Relaxed structures from a DFT study of these cases:
- a 2-atom Ta cluster on bare GaN(10-10)
- a single Ta adatom on bare GaN(10-10)
- a 3-atom Ta cluster on bare GaN(10-10)
- a 4-atom Ta cluster on bare GaN(10-10)
- a 5-atom Ta cluster on bare GaN(10-10)
- a 6-atom Ta cluster on bare GaN(10-10)

They can include metastable forms and reference structures, such as a clean host or a free molecule. Learned potentials proposed many of the starting structures, and made any amorphous part.

A slab (Ga48N48Ta2, net moment 1.7 μB), relaxed in PBEsol with the first 48 atoms held:
98
Lattice="10.8451 0 0 -4.9375 9.0948 0 0 0 27.6" pbc="T T F"
N 8.517 0.959 2
N 0.464 2.475 2
N 3.256 3.991 2
N 6.048 5.507 2
N -2.005 7.022 2
N 0.787 8.538 2
Ga 1.319 0.9 2.248
Ga 4.111 2.416 2.248
Ga 6.903 3.932 2.248
Ga -1.15 5.448 2.248
Ga 1.642 6.964 2.248
Ga 4.434 8.479 2.248
Ga 6.825 0.746 2.797
Ga -1.228 2.262 2.797
Ga 1.564 3.778 2.797
Ga 4.356 5.293 2.797
Ga -3.697 6.809 2.797
Ga -0.904 8.325 2.797
N 3.105 0.939 2.882
N 5.898 2.455 2.882
N -2.156 3.97 2.882
N 0.637 5.486 2.882
N 3.429 7.002 2.882
N -4.624 8.518 2.882
N 7.118 0.207 4.729
N -0.935 1.723 4.729
N 1.857 3.238 4.729
N 4.649 4.754 4.729
N -3.404 6.27 4.729
N -0.612 7.786 4.729
Ga -0.011 0.02 4.779
Ga 2.781 1.536 4.779
Ga 5.573 3.052 4.779
Ga -2.48 4.567 4.779
Ga 0.312 6.083 4.779
Ga 3.105 7.599 4.779
N 1.699 0.199 5.649
Ga 8.215 1.514 5.622
N 4.491 1.715 5.649
Ga 0.162 3.03 5.622
N 7.284 3.231 5.649
Ga 2.955 4.546 5.622
N -0.77 4.747 5.649
Ga 5.747 6.062 5.622
N 2.023 6.263 5.649
Ga -2.306 7.578 5.622
N 4.815 7.778 5.649
Ga 0.486 9.093 5.622
N 8.556 0.946 7.447
N 0.777 8.498 7.447
Ga 1.391 0.768 7.541
Ga 4.13 2.274 7.463
N 0.436 2.481 7.517
Ga 7.011 3.839 7.464
N 3.239 4.002 7.507
Ga -1.078 5.316 7.541
N 6.049 5.528 7.507
Ga 1.702 6.797 7.488
N -1.994 7.05 7.518
Ga 4.541 8.338 7.489
N 5.915 2.421 8.168
Ga 6.839 0.72 8.258
Ga 9.556 2.264 8.43
Ga 1.53 3.818 8.408
Ga 4.358 5.291 8.429
Ga -3.711 6.86 8.409
N 3.43 6.999 8.383
Ga -0.871 8.377 8.434
N 3.101 0.982 8.462
N 8.656 3.998 8.462
N 0.625 5.541 8.48
N 6.181 8.557 8.481
Ga 5.74 2.738 9.97
N 7.085 0.262 10.092
Ga 3.047 7.699 10.108
N 4.753 4.574 10.201
N 1.728 3.181 10.261
N -3.289 6.346 10.262
Ga 10.826 0.031 10.387
Ga 2.815 1.543 10.389
N 9.758 1.661 10.369
Ga 8.341 4.545 10.388
Ga 0.305 6.1 10.387
N -0.476 7.882 10.37
Ga -0.053 3.128 10.908
Ga -2.269 7.81 10.91
N 1.688 0.225 11.194
N 4.544 1.883 11.209
N 7.118 3.272 11.204
N -0.787 4.771 11.194
Ga 7.985 1.512 11.345
N 2.077 6.336 11.268
N 4.719 7.774 11.27
Ga 5.555 0.19 11.38
Ga 2.591 4.33 11.483
Ga 6.127 6.246 11.491
Ta 5.014 4.076 11.994
Ta 3.664 6.568 12.402

A slab (Ga48N48Ta2, net moment 1.6 μB), relaxed in rev-vdW-DF2 with the first 48 atoms held:
98
Lattice="10.8451 0 0 -4.9375 9.0948 0 0 0 27.6" pbc="T T F"
N 8.517 0.959 2
N 0.464 2.475 2
N 3.256 3.991 2
N 6.048 5.507 2
N -2.005 7.022 2
N 0.787 8.538 2
Ga 1.319 0.9 2.248
Ga 4.111 2.416 2.248
Ga 6.903 3.932 2.248
Ga -1.15 5.448 2.248
Ga 1.642 6.964 2.248
Ga 4.434 8.479 2.248
Ga 6.825 0.746 2.797
Ga -1.228 2.262 2.797
Ga 1.564 3.778 2.797
Ga 4.356 5.293 2.797
Ga -3.697 6.809 2.797
Ga -0.904 8.325 2.797
N 3.105 0.939 2.882
N 5.898 2.455 2.882
N -2.156 3.97 2.882
N 0.637 5.486 2.882
N 3.429 7.002 2.882
N -4.624 8.518 2.882
N 7.118 0.207 4.729
N -0.935 1.723 4.729
N 1.857 3.238 4.729
N 4.649 4.754 4.729
N -3.404 6.27 4.729
N -0.612 7.786 4.729
Ga -0.011 0.02 4.779
Ga 2.781 1.536 4.779
Ga 5.573 3.052 4.779
Ga -2.48 4.567 4.779
Ga 0.312 6.083 4.779
Ga 3.105 7.599 4.779
N 1.699 0.199 5.649
Ga 8.215 1.514 5.622
N 4.491 1.715 5.649
Ga 0.162 3.03 5.622
N 7.284 3.231 5.649
Ga 2.955 4.546 5.622
N -0.77 4.747 5.649
Ga 5.747 6.062 5.622
N 2.023 6.263 5.649
Ga -2.306 7.578 5.622
N 4.815 7.778 5.649
Ga 0.486 9.093 5.622
N 8.555 0.946 7.462
Ga 4.131 2.271 7.48
N 0.437 2.484 7.535
Ga 7.014 3.836 7.479
N 3.24 4.003 7.524
N 6.047 5.527 7.524
Ga 1.705 6.793 7.506
N -1.997 7.05 7.534
Ga 4.545 8.334 7.506
N 0.778 8.5 7.462
Ga 1.392 0.767 7.56
Ga -1.077 5.313 7.56
N 5.916 2.422 8.202
Ga 6.844 0.714 8.297
Ga 1.536 3.814 8.449
Ga -3.712 6.854 8.448
N 3.432 6.997 8.418
N 3.101 0.982 8.498
Ga 9.559 2.26 8.467
N 8.655 3.998 8.498
Ga 4.362 5.282 8.471
N 0.626 5.541 8.517
Ga -0.871 8.371 8.465
N 6.182 8.558 8.516
Ga 5.75 2.734 10.014
N 7.089 0.266 10.148
Ga 3.054 7.695 10.152
N 1.734 3.191 10.317
N 4.746 4.572 10.264
N -3.293 6.35 10.314
Ga -0.016 0.03 10.436
Ga 2.815 1.545 10.437
N 9.759 1.66 10.411
Ga 8.34 4.543 10.437
Ga 0.311 6.091 10.438
N -0.474 7.878 10.412
Ga -0.049 3.116 10.998
Ga -2.261 7.803 10.995
N 1.69 0.229 11.268
N 4.552 1.874 11.269
N 7.114 3.276 11.27
N -0.788 4.772 11.27
N 2.076 6.349 11.349
N 4.719 7.78 11.346
Ga 5.554 0.179 11.43
Ga 8 1.499 11.467
Ga 2.566 4.3 11.626
Ga 6.174 6.264 11.629
Ta 5.027 4.077 12.053
Ta 3.655 6.593 12.485

A slab (Ga48N48Ta2, net moment 4 μB), relaxed in PBEsol with the first 48 atoms held:
98
Lattice="10.8451 0 0 -4.9375 9.0948 0 0 0 27.6" pbc="T T F"
N 8.517 0.959 2
N 0.464 2.475 2
N 3.256 3.991 2
N 6.048 5.507 2
N -2.005 7.022 2
N 0.787 8.538 2
Ga 1.319 0.9 2.248
Ga 4.111 2.416 2.248
Ga 6.903 3.932 2.248
Ga -1.15 5.448 2.248
Ga 1.642 6.964 2.248
Ga 4.434 8.479 2.248
Ga 6.825 0.746 2.797
Ga -1.228 2.262 2.797
Ga 1.564 3.778 2.797
Ga 4.356 5.293 2.797
Ga -3.697 6.809 2.797
Ga -0.904 8.325 2.797
N 3.105 0.939 2.882
N 5.898 2.455 2.882
N -2.156 3.97 2.882
N 0.637 5.486 2.882
N 3.429 7.002 2.882
N -4.624 8.518 2.882
N 7.118 0.207 4.729
N -0.935 1.723 4.729
N 1.857 3.238 4.729
N 4.649 4.754 4.729
N -3.404 6.27 4.729
N -0.612 7.786 4.729
Ga -0.011 0.02 4.779
Ga 2.781 1.536 4.779
Ga 5.573 3.052 4.779
Ga -2.48 4.567 4.779
Ga 0.312 6.083 4.779
Ga 3.105 7.599 4.779
N 1.699 0.199 5.649
Ga 8.215 1.514 5.622
N 4.491 1.715 5.649
Ga 0.162 3.03 5.622
N 7.284 3.231 5.649
Ga 2.955 4.546 5.622
N -0.77 4.747 5.649
Ga 5.747 6.062 5.622
N 2.023 6.263 5.649
Ga -2.306 7.578 5.622
N 4.815 7.778 5.649
Ga 0.486 9.093 5.622
Ga 1.401 0.776 7.504
N 8.512 0.965 7.472
Ga 4.199 2.28 7.529
N 0.47 2.483 7.467
Ga 6.959 3.78 7.483
N 3.238 3.986 7.504
Ga -1.057 5.316 7.484
N 6.038 5.498 7.48
Ga 1.712 6.811 7.53
N -1.994 7.024 7.479
Ga 4.491 8.343 7.505
N 0.801 8.546 7.503
N 8.681 3.981 8.337
Ga -3.732 6.872 8.303
Ga 6.843 0.785 8.41
N 3.1 0.968 8.417
Ga -1.216 2.262 8.391
Ga 1.521 3.776 8.428
Ga 4.329 5.318 8.372
N 3.406 7.027 8.425
Ga -0.911 8.359 8.367
N -4.643 8.551 8.363
N 5.906 2.494 8.459
N 0.597 5.497 8.456
Ga 8.312 4.61 10.08
N -0.89 1.686 10.171
N -3.42 6.302 10.183
N 7.159 0.219 10.307
Ga 2.825 1.522 10.343
N 1.839 3.203 10.311
N 4.669 4.715 10.282
N -0.595 7.749 10.28
Ga 5.904 9.079 10.278
Ga 5.627 3.017 10.387
Ga 0.311 6.02 10.368
Ga 3.1 7.566 10.361
Ga 5.369 0.135 10.906
Ga 2.866 4.667 10.91
Ga 5.658 6.214 10.886
Ga -2.394 7.744 10.886
N 1.684 0.226 11.13
N 4.808 7.791 11.14
Ga 8.333 1.483 11.23
N 4.518 1.717 11.178
N -0.945 4.803 11.222
N 1.999 6.246 11.171
N 7.332 3.38 11.254
Ga 0.253 2.769 11.422
Ta -1.915 3.73 12.499
Ta -1.564 4.528 14.911

A slab (Ga48N48Ta2, net moment 2 μB), relaxed in rev-vdW-DF2 with the first 48 atoms held:
98
Lattice="10.8451 0 0 -4.9375 9.0948 0 0 0 27.6" pbc="T T F"
N 8.517 0.959 2
N 0.464 2.475 2
N 3.256 3.991 2
N 6.048 5.507 2
N -2.005 7.022 2
N 0.787 8.538 2
Ga 1.319 0.9 2.248
Ga 4.111 2.416 2.248
Ga 6.903 3.932 2.248
Ga -1.15 5.448 2.248
Ga 1.642 6.964 2.248
Ga 4.434 8.479 2.248
Ga 6.825 0.746 2.797
Ga -1.228 2.262 2.797
Ga 1.564 3.778 2.797
Ga 4.356 5.293 2.797
Ga -3.697 6.809 2.797
Ga -0.904 8.325 2.797
N 3.105 0.939 2.882
N 5.898 2.455 2.882
N -2.156 3.97 2.882
N 0.637 5.486 2.882
N 3.429 7.002 2.882
N -4.624 8.518 2.882
N 7.118 0.207 4.729
N -0.935 1.723 4.729
N 1.857 3.238 4.729
N 4.649 4.754 4.729
N -3.404 6.27 4.729
N -0.612 7.786 4.729
Ga -0.011 0.02 4.779
Ga 2.781 1.536 4.779
Ga 5.573 3.052 4.779
Ga -2.48 4.567 4.779
Ga 0.312 6.083 4.779
Ga 3.105 7.599 4.779
N 1.699 0.199 5.649
Ga 8.215 1.514 5.622
N 4.491 1.715 5.649
Ga 0.162 3.03 5.622
N 7.284 3.231 5.649
Ga 2.955 4.546 5.622
N -0.77 4.747 5.649
Ga 5.747 6.062 5.622
N 2.023 6.263 5.649
Ga -2.306 7.578 5.622
N 4.815 7.778 5.649
Ga 0.486 9.093 5.622
Ga 1.415 0.798 7.497
N 8.499 0.973 7.507
Ga 4.222 2.287 7.542
N 0.462 2.498 7.507
Ga 6.943 3.781 7.489
N 3.241 3.985 7.53
Ga -1.045 5.332 7.489
N 6.045 5.507 7.479
Ga 1.69 6.799 7.542
N -2.003 7.026 7.479
Ga 4.468 8.343 7.497
N 0.801 8.547 7.53
Ga -3.745 6.898 8.345
N 3.129 0.935 8.385
Ga -1.236 2.276 8.405
N -2.169 3.994 8.354
N 3.419 6.981 8.385
N -4.665 8.593 8.359
Ga 6.847 0.77 8.52
N 5.923 2.513 8.542
Ga 1.532 3.773 8.52
Ga 4.38 5.287 8.457
N 0.574 5.497 8.541
Ga -0.911 8.301 8.458
Ga -2.625 4.836 9.973
Ga 2.974 1.493 10.243
N -3.512 6.468 10.196
Ga 3.035 7.415 10.244
Ga -4.9 9.027 10.225
N 9.892 1.753 10.271
N 7.162 0.085 10.367
N 1.936 3.135 10.367
N 4.691 4.821 10.38
N -0.689 7.786 10.38
Ga 5.636 3.105 10.496
Ga 0.234 6.059 10.496
Ga 5.395 0.092 11
Ga 2.892 4.621 11
N 1.669 0.369 11.172
N 4.689 7.897 11.171
N 4.583 1.723 11.255
N 1.967 6.191 11.256
N 7.357 3.639 11.481
N -1.152 4.907 11.481
Ga 5.698 6.219 11.512
Ga -2.411 7.703 11.512
Ta -1.568 2.889 11.647
Ga 8.566 0.346 11.927
Ga 0.951 2.1 11.925
Ta -2.864 5.275 12.579

A slab (Ga48N48Ta3, net moment 1 μB), relaxed in r2SCAN+rVV10 with the first 48 atoms held:
99
Lattice="10.8451 0 0 -4.9375 9.0948 0 0 0 27.6" pbc="T T F"
N 8.517 0.959 2
N 0.464 2.475 2
N 3.256 3.991 2
N 6.048 5.507 2
N -2.005 7.022 2
N 0.787 8.538 2
Ga 1.319 0.9 2.248
Ga 4.111 2.416 2.248
Ga 6.903 3.932 2.248
Ga -1.15 5.448 2.248
Ga 1.642 6.964 2.248
Ga 4.434 8.479 2.248
Ga 6.825 0.746 2.797
Ga -1.228 2.262 2.797
Ga 1.564 3.778 2.797
Ga 4.356 5.293 2.797
Ga -3.697 6.809 2.797
Ga -0.904 8.325 2.797
N 3.105 0.939 2.882
N 5.898 2.455 2.882
N -2.156 3.97 2.882
N 0.637 5.486 2.882
N 3.429 7.002 2.882
N -4.624 8.518 2.882
N 7.118 0.207 4.729
N -0.935 1.723 4.729
N 1.857 3.238 4.729
N 4.649 4.754 4.729
N -3.404 6.27 4.729
N -0.612 7.786 4.729
Ga -0.011 0.02 4.779
Ga 2.781 1.536 4.779
Ga 5.573 3.052 4.779
Ga -2.48 4.567 4.779
Ga 0.312 6.083 4.779
Ga 3.105 7.599 4.779
N 1.699 0.199 5.649
Ga 8.215 1.514 5.622
N 4.491 1.715 5.649
Ga 0.162 3.03 5.622
N 7.284 3.231 5.649
Ga 2.955 4.546 5.622
N -0.77 4.747 5.649
Ga 5.747 6.062 5.622
N 2.023 6.263 5.649
Ga -2.306 7.578 5.622
N 4.815 7.778 5.649
Ga 0.486 9.093 5.622
Ga 1.428 0.801 7.459
N 8.496 0.959 7.46
N 0.478 2.492 7.46
Ga 6.941 3.781 7.476
N 3.245 3.995 7.533
Ga -1.045 5.333 7.476
N 6.025 5.492 7.462
Ga 1.714 6.817 7.545
N -1.98 7.033 7.462
Ga 4.46 8.338 7.461
N 0.79 8.55 7.529
Ga 4.192 2.274 7.551
N -4.622 8.512 8.219
Ga -1.247 2.303 8.326
N 8.672 4.001 8.296
Ga -3.704 6.827 8.299
Ga 6.846 0.784 8.445
Ga 4.362 5.32 8.428
Ga -0.931 8.334 8.434
N 3.074 0.957 8.458
N 5.902 2.494 8.472
Ga 1.522 3.777 8.451
N 0.603 5.5 8.467
N 3.429 7.037 8.45
Ga 0.018 0.048 9.935
Ga 8.322 4.628 10.039
N -0.909 1.691 10.059
N 7.422 6.3 10.105
N 7.179 0.218 10.35
N 4.701 4.764 10.344
N -0.64 7.748 10.33
Ga 2.802 1.492 10.38
Ga 5.62 3.022 10.401
N 1.82 3.189 10.359
Ga 0.312 6.031 10.39
Ga 3.105 7.565 10.357
Ga 5.373 0.105 10.937
Ga 2.891 4.647 10.942
N 1.597 0.144 11.14
N 4.886 7.863 11.137
N 4.51 1.694 11.172
N 7.35 3.378 11.221
N -0.924 4.763 11.201
Ga 5.837 6.128 11.208
N 2.029 6.237 11.163
Ga -2.378 7.493 11.274
Ga 8.459 1.348 11.364
Ga 0.181 2.732 11.382
Ta -2.045 3.801 12.489
Ta 5.988 8.844 12.513
Ta 9.886 1.732 13.576

A slab (Ga48N48Ta3, net moment 1 μB), relaxed in r2SCAN+rVV10 with the first 48 atoms held:
99
Lattice="10.8451 0 0 -4.9375 9.0948 0 0 0 27.6" pbc="T T F"
N 8.517 0.959 2
N 0.464 2.475 2
N 3.256 3.991 2
N 6.048 5.507 2
N -2.005 7.022 2
N 0.787 8.538 2
Ga 1.319 0.9 2.248
Ga 4.111 2.416 2.248
Ga 6.903 3.932 2.248
Ga -1.15 5.448 2.248
Ga 1.642 6.964 2.248
Ga 4.434 8.479 2.248
Ga 6.825 0.746 2.797
Ga -1.228 2.262 2.797
Ga 1.564 3.778 2.797
Ga 4.356 5.293 2.797
Ga -3.697 6.809 2.797
Ga -0.904 8.325 2.797
N 3.105 0.939 2.882
N 5.898 2.455 2.882
N -2.156 3.97 2.882
N 0.637 5.486 2.882
N 3.429 7.002 2.882
N -4.624 8.518 2.882
N 7.118 0.207 4.729
N -0.935 1.723 4.729
N 1.857 3.238 4.729
N 4.649 4.754 4.729
N -3.404 6.27 4.729
N -0.612 7.786 4.729
Ga -0.011 0.02 4.779
Ga 2.781 1.536 4.779
Ga 5.573 3.052 4.779
Ga -2.48 4.567 4.779
Ga 0.312 6.083 4.779
Ga 3.105 7.599 4.779
N 1.699 0.199 5.649
Ga 8.215 1.514 5.622
N 4.491 1.715 5.649
Ga 0.162 3.03 5.622
N 7.284 3.231 5.649
Ga 2.955 4.546 5.622
N -0.77 4.747 5.649
Ga 5.747 6.062 5.622
N 2.023 6.263 5.649
Ga -2.306 7.578 5.622
N 4.815 7.778 5.649
Ga 0.486 9.093 5.622
Ga 1.708 6.858 7.432
Ga 1.388 0.731 7.539
N 8.51 0.974 7.487
Ga 4.186 2.256 7.513
N 0.464 2.456 7.493
Ga 6.984 3.824 7.519
N 3.272 3.975 7.459
Ga -1.125 5.306 7.457
N 6.056 5.54 7.5
N -1.999 7.045 7.519
Ga 4.528 8.366 7.478
N 0.771 8.549 7.487
N 0.667 5.43 8.202
N 3.413 7.013 8.327
Ga 6.765 0.822 8.359
N 3.078 0.963 8.428
Ga -1.244 2.301 8.378
N 5.878 2.519 8.383
Ga 1.621 3.732 8.384
Ga 4.34 5.275 8.38
N -2.158 4.028 8.459
Ga -3.689 6.86 8.458
Ga -0.914 8.374 8.488
N 6.158 8.539 8.477
Ga 0.261 5.989 9.895
Ga 3.049 7.725 10.025
N 7.102 0.287 10.207
N 4.602 4.726 10.233
N -0.927 1.723 10.306
Ga 5.576 3.026 10.311
N 1.897 3.241 10.284
N -0.498 7.728 10.287
Ga 2.786 1.446 10.376
Ga -2.495 4.63 10.407
N -3.433 6.332 10.355
Ga 5.905 9.088 10.411
Ga 8.119 1.709 10.903
Ga 0.136 3.173 10.919
Ga 5.63 6.146 10.885
N 1.867 6.353 11.026
N 4.477 1.759 11.126
N 1.648 0.2 11.199
N 7.269 3.288 11.157
N -0.684 4.836 11.176
N 4.59 7.714 11.301
Ga 5.431 0.176 11.41
Ga 3.047 4.356 11.463
Ga -2.371 7.7 11.585
Ta 0.048 6.789 12.26
Ta 2.975 6.84 12.498
Ta 1.278 8.094 13.934

A slab (Ga48N48Ta3, net moment 1 μB), relaxed in r2SCAN+rVV10 with the first 48 atoms held:
99
Lattice="10.8451 0 0 -4.9375 9.0948 0 0 0 27.6" pbc="T T F"
N 8.517 0.959 2
N 0.464 2.475 2
N 3.256 3.991 2
N 6.048 5.507 2
N -2.005 7.022 2
N 0.787 8.538 2
Ga 1.319 0.9 2.248
Ga 4.111 2.416 2.248
Ga 6.903 3.932 2.248
Ga -1.15 5.448 2.248
Ga 1.642 6.964 2.248
Ga 4.434 8.479 2.248
Ga 6.825 0.746 2.797
Ga -1.228 2.262 2.797
Ga 1.564 3.778 2.797
Ga 4.356 5.293 2.797
Ga -3.697 6.809 2.797
Ga -0.904 8.325 2.797
N 3.105 0.939 2.882
N 5.898 2.455 2.882
N -2.156 3.97 2.882
N 0.637 5.486 2.882
N 3.429 7.002 2.882
N -4.624 8.518 2.882
N 7.118 0.207 4.729
N -0.935 1.723 4.729
N 1.857 3.238 4.729
N 4.649 4.754 4.729
N -3.404 6.27 4.729
N -0.612 7.786 4.729
Ga -0.011 0.02 4.779
Ga 2.781 1.536 4.779
Ga 5.573 3.052 4.779
Ga -2.48 4.567 4.779
Ga 0.312 6.083 4.779
Ga 3.105 7.599 4.779
N 1.699 0.199 5.649
Ga 8.215 1.514 5.622
N 4.491 1.715 5.649
Ga 0.162 3.03 5.622
N 7.284 3.231 5.649
Ga 2.955 4.546 5.622
N -0.77 4.747 5.649
Ga 5.747 6.062 5.622
N 2.023 6.263 5.649
Ga -2.306 7.578 5.622
N 4.815 7.778 5.649
Ga 0.486 9.093 5.622
Ga 1.403 0.761 7.544
N 8.527 0.975 7.46
Ga 4.148 2.271 7.476
N 0.453 2.478 7.525
Ga 7.005 3.822 7.476
N 3.24 3.983 7.47
Ga -1.08 5.302 7.544
N 6.063 5.516 7.47
Ga 1.665 6.818 7.455
N -2.002 7.034 7.525
Ga 4.544 8.382 7.455
N 0.769 8.539 7.46
N 3.434 6.993 8.2
Ga 6.798 0.796 8.325
N 5.876 2.495 8.303
Ga 4.349 5.308 8.345
Ga 9.575 2.264 8.441
Ga 1.572 3.804 8.427
N 0.635 5.52 8.446
Ga 7.122 6.817 8.427
Ga -0.883 8.361 8.441
N 6.193 8.537 8.446
N 3.113 0.976 8.466
N 8.655 3.984 8.466
Ga 3.091 7.625 9.895
Ga 5.53 3.133 10.045
N 7.131 0.183 10.059
N 4.625 4.797 10.173
N 9.872 1.672 10.345
N 1.9 3.238 10.316
N 7.419 6.234 10.316
N -0.548 7.79 10.345
Ga 2.825 1.507 10.387
Ga 8.366 4.515 10.388
Ga 0.322 6.041 10.352
Ga -4.918 9.084 10.353
Ga 0.103 3.127 10.93
Ga -2.355 7.681 10.93
N 2.109 6.365 11.109
N 4.683 7.761 11.109
N 1.719 0.176 11.161
N 4.568 1.847 11.212
N 7.131 3.239 11.212
N -0.76 4.717 11.161
Ga 3.029 4.546 11.321
Ga 5.706 6 11.32
Ga 8.243 1.209 11.368
Ga 0.727 8.903 11.368
Ta 3.253 7.325 12.445
Ta 6.006 2.254 12.476
Ta 7.119 0.205 13.584

A slab (Ga48N48Ta3, net moment 1 μB), relaxed in r2SCAN+rVV10 with the first 48 atoms held:
99
Lattice="10.8451 0 0 -4.9375 9.0948 0 0 0 27.6" pbc="T T F"
N 8.517 0.959 2
N 0.464 2.475 2
N 3.256 3.991 2
N 6.048 5.507 2
N -2.005 7.022 2
N 0.787 8.538 2
Ga 1.319 0.9 2.248
Ga 4.111 2.416 2.248
Ga 6.903 3.932 2.248
Ga -1.15 5.448 2.248
Ga 1.642 6.964 2.248
Ga 4.434 8.479 2.248
Ga 6.825 0.746 2.797
Ga -1.228 2.262 2.797
Ga 1.564 3.778 2.797
Ga 4.356 5.293 2.797
Ga -3.697 6.809 2.797
Ga -0.904 8.325 2.797
N 3.105 0.939 2.882
N 5.898 2.455 2.882
N -2.156 3.97 2.882
N 0.637 5.486 2.882
N 3.429 7.002 2.882
N -4.624 8.518 2.882
N 7.118 0.207 4.729
N -0.935 1.723 4.729
N 1.857 3.238 4.729
N 4.649 4.754 4.729
N -3.404 6.27 4.729
N -0.612 7.786 4.729
Ga -0.011 0.02 4.779
Ga 2.781 1.536 4.779
Ga 5.573 3.052 4.779
Ga -2.48 4.567 4.779
Ga 0.312 6.083 4.779
Ga 3.105 7.599 4.779
N 1.699 0.199 5.649
Ga 8.215 1.514 5.622
N 4.491 1.715 5.649
Ga 0.162 3.03 5.622
N 7.284 3.231 5.649
Ga 2.955 4.546 5.622
N -0.77 4.747 5.649
Ga 5.747 6.062 5.622
N 2.023 6.263 5.649
Ga -2.306 7.578 5.622
N 4.815 7.778 5.649
Ga 0.486 9.093 5.622
Ga 1.402 0.776 7.498
N 8.509 0.959 7.462
Ga 4.194 2.275 7.531
N 0.469 2.482 7.462
Ga 6.961 3.78 7.485
N 3.25 3.99 7.492
Ga -1.055 5.316 7.485
N 6.042 5.497 7.477
Ga 1.715 6.817 7.531
N -1.993 7.023 7.476
Ga 4.492 8.341 7.498
N 0.792 8.543 7.492
N -2.167 3.992 8.343
Ga -3.718 6.848 8.307
N -4.631 8.531 8.35
Ga 6.833 0.783 8.388
N 3.09 0.962 8.429
Ga -1.233 2.272 8.369
N 5.901 2.494 8.448
Ga 1.529 3.791 8.388
Ga 4.337 5.319 8.363
N 0.602 5.505 8.448
N 3.417 7.028 8.43
Ga -0.915 8.355 8.363
N -0.913 1.681 10.132
Ga -2.484 4.576 10.123
Ga -0.003 0.005 10.217
N -3.406 6.274 10.201
N 7.112 0.192 10.251
N 1.872 3.236 10.251
N 4.688 4.733 10.278
N -0.615 7.742 10.279
Ga 2.798 1.527 10.364
Ga 5.632 3.017 10.378
Ga 0.309 6.015 10.378
Ga 3.103 7.58 10.365
Ga 5.344 0.129 10.898
Ga 2.889 4.684 10.898
Ga 5.668 6.231 10.891
Ga -2.406 7.735 10.891
N 1.654 0.216 11.169
Ga 8.237 1.425 11.23
N 4.508 1.719 11.158
Ga 0.226 2.964 11.23
N 7.357 3.305 11.222
N -0.871 4.726 11.222
N 2.011 6.251 11.158
N 4.825 7.825 11.168
Ta -1.964 3.617 12.599
Ta -0.722 1.332 12.982
Ta -1.41 2.602 14.949

A slab (Ga48N48Ta3, net moment 1 μB), relaxed in r2SCAN+rVV10 with the first 48 atoms held:
99
Lattice="10.8451 0 0 -4.9375 9.0948 0 0 0 27.6" pbc="T T F"
N 8.517 0.959 2
N 0.464 2.475 2
N 3.256 3.991 2
N 6.048 5.507 2
N -2.005 7.022 2
N 0.787 8.538 2
Ga 1.319 0.9 2.248
Ga 4.111 2.416 2.248
Ga 6.903 3.932 2.248
Ga -1.15 5.448 2.248
Ga 1.642 6.964 2.248
Ga 4.434 8.479 2.248
Ga 6.825 0.746 2.797
Ga -1.228 2.262 2.797
Ga 1.564 3.778 2.797
Ga 4.356 5.293 2.797
Ga -3.697 6.809 2.797
Ga -0.904 8.325 2.797
N 3.105 0.939 2.882
N 5.898 2.455 2.882
N -2.156 3.97 2.882
N 0.637 5.486 2.882
N 3.429 7.002 2.882
N -4.624 8.518 2.882
N 7.118 0.207 4.729
N -0.935 1.723 4.729
N 1.857 3.238 4.729
N 4.649 4.754 4.729
N -3.404 6.27 4.729
N -0.612 7.786 4.729
Ga -0.011 0.02 4.779
Ga 2.781 1.536 4.779
Ga 5.573 3.052 4.779
Ga -2.48 4.567 4.779
Ga 0.312 6.083 4.779
Ga 3.105 7.599 4.779
N 1.699 0.199 5.649
Ga 8.215 1.514 5.622
N 4.491 1.715 5.649
Ga 0.162 3.03 5.622
N 7.284 3.231 5.649
Ga 2.955 4.546 5.622
N -0.77 4.747 5.649
Ga 5.747 6.062 5.622
N 2.023 6.263 5.649
Ga -2.306 7.578 5.622
N 4.815 7.778 5.649
Ga 0.486 9.093 5.622
Ga 1.385 0.769 7.523
N 8.539 0.968 7.46
Ga 4.159 2.269 7.466
N 0.45 2.487 7.522
Ga 7.011 3.828 7.459
N 3.242 3.98 7.467
Ga -1.072 5.288 7.535
N 6.047 5.519 7.475
Ga 1.696 6.823 7.497
N -1.996 7.02 7.498
Ga 4.523 8.353 7.504
N 0.772 8.533 7.466
Ga 6.841 0.75 8.325
N 5.912 2.459 8.262
Ga 4.295 5.344 8.32
N 3.11 0.968 8.427
Ga 1.575 3.803 8.436
N 0.631 5.509 8.434
Ga -3.711 6.847 8.369
N 3.395 7.04 8.369
Ga -0.9 8.347 8.401
N -4.64 8.552 8.434
Ga 9.579 2.258 8.454
N 8.651 3.982 8.46
Ga 5.601 3.165 9.953
N 7.192 0.198 10.114
N 4.616 4.769 10.135
Ga 2.768 1.526 10.302
N 1.909 3.247 10.317
Ga 0.332 5.974 10.339
N 7.459 6.223 10.274
Ga 3.16 7.547 10.259
N -0.599 7.719 10.304
Ga 10.83 0.017 10.386
N 9.841 1.702 10.36
Ga 8.377 4.503 10.376
Ga 0.114 3.12 10.936
Ga 5.658 6.167 10.861
Ga -2.386 7.694 10.921
N 4.639 1.741 11.027
N 1.73 0.204 11.142
N 4.817 7.749 11.135
Ta 5.582 0.015 11.233
N 7.085 3.3 11.229
N -0.777 4.697 11.181
N 2.044 6.247 11.214
Ga 8.174 1.458 11.515
Ga 3.11 4.46 11.49
Ta 5.67 2.63 12.509
Ga 1.807 7.085 12.966
Ta 6.757 0.53 13.528
